Relaxed structures from a DFT study of a free-standing (110) film of 6 cation layers cut from tetragonal (P42/nmc) Hf0.5Zr0.5O2; indexed on a 3.6 × 3.6 × 5.2 Å cell, Hf and Zr in alternate planes, with 2 × (O added as a peroxide) on each face per 26 Å² cell

They can include metastable forms, forms that only their symmetry keeps from distorting, and reference structures, such as a clean host or a free molecule. Many lattices were held, and may come from another functional. Learned potentials proposed many of the starting structures, and made any amorphous part.

A film (6 Hf, 28 O and 6 Zr atoms), relaxed in r2SCAN+rVV10:
40
Lattice="5.0625 0 0 0 5.1806 0 0 0 29.7" pbc="T T F"
O 4.434 3.502 6.988
O 3.462 4.502 7.153
O 0.763 1.007 7.465
O 1.836 2.052 7.535
Zr 2.458 0.24 8.506
Hf 0.099 2.649 8.645
O 3.838 1.356 9.615
O 1.248 4.104 9.598
O 3.798 3.918 9.748
O 1.282 1.479 10.1
Zr 5.021 0.069 11.034
Hf 2.606 2.794 10.967
O 3.628 1.585 12.244
O 1.128 3.582 12.158
O 3.685 4.172 12.306
O 0.954 0.913 12.587
Zr 2.477 0.048 13.627
Hf 5.007 2.596 13.55
O 3.769 1.117 14.846
O 1.235 4.137 14.846
O 1.236 1.66 14.853
O 3.767 3.673 14.852
Zr 5.058 0.049 16.07
Hf 2.538 2.585 16.152
O 1.535 0.89 17.108
O 3.922 1.576 17.448
O 3.869 4.164 17.401
O 1.363 3.561 17.551
Zr 2.518 0.047 18.667
Hf 4.938 2.78 18.736
O 1.197 1.459 19.599
O 3.743 3.898 19.956
O 3.704 1.337 20.082
O 1.231 4.085 20.104
Hf 2.381 2.629 21.055
Zr 0.02 0.221 21.195
O 1.714 0.989 22.235
O 0.642 2.034 22.163
O 4.08 4.483 22.55
O 3.106 3.484 22.712

A film (6 Hf, 28 O and 6 Zr atoms), relaxed in r2SCAN+rVV10:
40
Lattice="5.0625 0 0 0 5.1806 0 0 0 30.9" pbc="T T F"
O 2.074 5.166 6.986
O 3.719 2.489 7.777
O 4.783 3.545 7.751
O 1.622 0.789 8.123
Zr 2.958 4.344 8.605
Hf 0.273 2.001 9.097
O 4.145 0.42 9.598
O 1.57 3.503 9.934
O 4.092 3.104 10.442
O 1.276 1.09 10.743
Zr 0.032 4.719 11.333
Hf 2.548 2.372 11.662
O 3.805 0.819 12.222
O 1.467 3.896 12.636
O 3.996 3.56 13.049
O 1.628 1.457 13.353
Zr 2.932 5.136 13.995
Hf 0.416 2.776 14.304
O 4.213 1.247 14.894
O 1.514 4.242 15.29
O 4.029 3.985 15.727
O 1.448 1.733 15.896
Zr 0.114 0.381 16.644
Hf 2.571 3.071 16.934
O 4.029 1.758 17.578
O 1.154 4.239 17.906
O 1.447 1.707 18.441
O 3.627 4.152 18.493
Hf 5.013 2.778 19.302
Zr 2.306 0.178 19.534
O 3.783 1.45 20.194
O 0.769 4.312 20.49
O 1.081 1.757 21.055
O 3.247 4.301 21.2
Zr 4.702 0.426 21.878
Hf 1.946 3.179 22.233
O 3.467 1.777 22.822
O 0.163 3.94 23.143
O 1.233 4.989 23.148
O 2.661 2.332 23.914
